Relaxed crystal structures

La3ZnBr3 (Pm-3m), relaxed in r2SCAN:
{"group": "Pm-3m", "cell": {"a": 6.131}, "sites": [["La", "3c", 0, 0.5, 0.5], ["Zn", "1b", 0.5, 0.5, 0.5], ["Br", "3d", 0.5, 0, 0]]}

LaRhZn2 (Cmcm), relaxed in r2SCAN:
{"group": "Cmcm", "cell": {"a": 4.146, "b": 9.933, "c": 7.622}, "sites": [["La", "4c", 0, 0.4403, 0.25], ["Rh", "4c", 0, 0.7047, 0.25], ["Zn", "8f", 0, 0.1589, 0.0498]]}

LaRhZn2 (R-3m), no spin, relaxed in r2SCAN:
{"group": "R-3m", "cell": {"a": 5.438, "c": 26.311}, "sites": [["La", "3a", 0, 0, 0], ["La", "6c", 0, 0, 0.1496], ["Rh", "3b", 0, 0, 0.5], ["Rh", "6c", 0, 0, 0.3309], ["Zn", "18h", 0.4934, 0.5066, 0.0783]]}

La3Ni2Pd2Zn4 (Immm), relaxed in r2SCAN:
{"group": "Immm", "cell": {"a": 14.263, "b": 7.411, "c": 4.04}, "sites": [["La", "2d", 0.5, 0, 0.5], ["La", "4e", 0.1316, 0, 0], ["Zn", "8n", 0.3223, 0.1858, 0], ["Ni", "4f", 0.2205, 0.5, 0], ["Pd", "4h", 0, 0.2013, 0.5]]}

La3Ni2Pd2Zn4 (Immm), no spin, relaxed in r2SCAN:
{"group": "Immm", "cell": {"a": 14.026, "b": 7.228, "c": 4.241}, "sites": [["La", "2d", 0.5, 0, 0.5], ["La", "4e", 0.128, 0, 0], ["Zn", "8n", 0.3355, 0.1877, 0], ["Pd", "4f", 0.2158, 0.5, 0], ["Ni", "4h", 0, 0.1731, 0.5]]}

La3Pd2Au2Zn4 (Immm), relaxed in r2SCAN:
{"group": "Immm", "cell": {"a": 14.454, "b": 7.69, "c": 4.178}, "sites": [["La", "2d", 0.5, 0, 0.5], ["La", "4e", 0.134, 0, 0], ["Zn", "8n", 0.3245, 0.1926, 0], ["Pd", "4f", 0.2141, 0.5, 0], ["Au", "4h", 0, 0.1956, 0.5]]}

LaNi2Zn (R-3m), relaxed in r2SCAN:
{"group": "R-3m", "cell": {"a": 5.242, "c": 24.488}, "sites": [["La", "3a", 0, 0, 0], ["La", "6c", 0, 0, 0.137], ["Zn", "3b", 0, 0, 0.5], ["Zn", "6c", 0, 0, 0.331], ["Ni", "18h", 0.4966, 0.5034, 0.081]]}

La3Ni5Zn4 (Cm), relaxed in r2SCAN:
{"group": "Cm", "cell": {"a": 9.113, "b": 5.341, "c": 8.855, "beta": 111.37}, "sites": [["La", "2a", 0, 0, 0], ["La", "2a", 0.1275, 0, 0.4303], ["La", "2a", 0.8571, 0, 0.5939], ["Zn", "2a", 0.4867, 0, 0.5007], ["Zn", "2a", 0.3242, 0, 0.984], ["Zn", "2a", 0.671, 0, 0.001], ["Zn", "2a", 0.5787, 0, 0.2387], ["Ni", "2a", 0.418, 0, 0.7566], ["Ni", "4b", 0.3256, 0.2373, 0.2392], ["Ni", "4b", 0.6601, 0.2419, 0.7547]]}

La3Ni5Zn4 (Cm), no spin, relaxed in r2SCAN:
{"group": "Cm", "cell": {"a": 8.966, "b": 5.3, "c": 8.955, "beta": 107.95}, "sites": [["La", "2a", 0, 0, 0], ["La", "2a", 0.1532, 0, 0.4092], ["La", "2a", 0.8626, 0, 0.5591], ["Zn", "2a", 0.5045, 0, 0.4927], ["Ni", "2a", 0.3345, 0, 0.9927], ["Ni", "2a", 0.6665, 0, -0.0005], ["Zn", "2a", 0.5675, 0, 0.2246], ["Ni", "2a", 0.421, 0, 0.7528], ["Ni", "4b", 0.3283, 0.2568, 0.23], ["Zn", "4b", 0.675, 0.2479, 0.7662]]}

LaRhZn2 (Pnma), no spin, relaxed in r2SCAN:
{"group": "Pnma", "cell": {"a": 7.659, "b": 7.148, "c": 5.743}, "sites": [["La", "4c", 0.0557, 0.25, 0.0829], ["Zn", "8d", 0.146, 0.0608, 0.5707], ["Rh", "4c", 0.3561, 0.25, 0.8287]]}

LaRhZn2 (Pnma), relaxed in r2SCAN:
{"group": "Pnma", "cell": {"a": 7.658, "b": 7.148, "c": 5.743}, "sites": [["La", "4c", 0.0557, 0.25, 0.0829], ["Zn", "8d", 0.146, 0.0608, 0.5707], ["Rh", "4c", 0.3561, 0.25, 0.8287]]}
